Relaxed structures: P6/mmm CoSn(0001) on P63/mmc Ru(0001)

1 cell of CoSn(0001) on 4 of Ru(0001), with [2-1-10] along [11-20]; the film is strained by +3.2% and +3.2% in the plane and −1.7% along its normal. The learned potential PET-MAD placed the film on the substrate, for up to three pairs of terminations. DFT then relaxed up to 6 Å on each side of the interface, with the rest of the substrate held and the rest of the film rigid, and the same atoms of each slab alone.

The interface (9 Co, 24 Ru and 9 Sn atoms), relaxed in r2SCAN+rVV10:
42
Lattice="5.3983 0 0 -2.6992 4.6751 0 0 0 36" pbc="T T F"
Ru 0.001 1.557 6.542
Ru 2.7 1.557 6.542
Ru -1.349 3.895 6.542
Ru 1.35 3.895 6.542
Ru 1.35 0.779 8.595
Ru 4.049 0.779 8.595
Ru 0 3.117 8.595
Ru 2.699 3.117 8.595
Ru -0.001 1.557 10.746
Ru 2.699 1.557 10.746
Ru -1.35 3.895 10.746
Ru 1.349 3.895 10.746
Ru 1.343 0.781 12.879
Ru 4.039 0.781 12.875
Ru -0.007 3.122 12.875
Ru 2.688 3.122 12.873
Ru 0.016 1.547 14.995
Ru 2.682 1.554 14.994
Ru -1.356 3.911 14.994
Ru 1.35 3.894 15.012
Ru 1.343 0.781 17.125
Ru 4.041 0.808 17.064
Ru -0.031 3.107 17.064
Ru 2.716 3.105 17.067
Co -0.002 1.557 19.143
Co 2.686 1.556 19.141
Co -1.356 3.905 19.141
Sn 1.345 3.897 19.341
Sn 1.343 0.781 21.238
Sn 4.045 2.338 21.231
Sn 1.346 3.896 23.24
Co -0.008 1.556 23.281
Co 2.695 1.562 23.279
Co -1.349 3.894 23.278
Sn 1.345 0.779 25.333
Sn 4.044 2.338 25.334
Co -0.008 1.549 27.378
Co 2.689 1.566 27.379
Co -1.345 3.897 27.381
Sn 1.343 3.893 27.402
Sn 1.344 0.78 29.473
Sn 4.043 2.338 29.469

The strained slab of P6/mmm CoSn(0001) alone (9 Co and 9 Sn atoms), relaxed in r2SCAN+rVV10:
18
Lattice="5.3983 0 0 -2.6992 4.6751 0 0 0 24" pbc="T T F"
Sn 1.343 3.895 6.736
Co 0 1.554 7.001
Co 2.696 1.559 7.007
Co -1.356 3.894 7.007
Sn 1.348 0.777 8.976
Sn 4.049 2.335 8.975
Co -0.001 1.556 11.036
Co 2.698 1.558 11.036
Co -1.349 3.894 11.036
Sn 1.349 3.894 11.009
Sn 1.35 0.777 13.088
Sn 4.048 2.337 13.089
Co -0.004 1.548 15.133
Co 2.693 1.564 15.135
Co -1.341 3.896 15.136
Sn 1.348 3.892 15.157
Sn 1.349 0.779 17.228
Sn 4.047 2.337 17.224
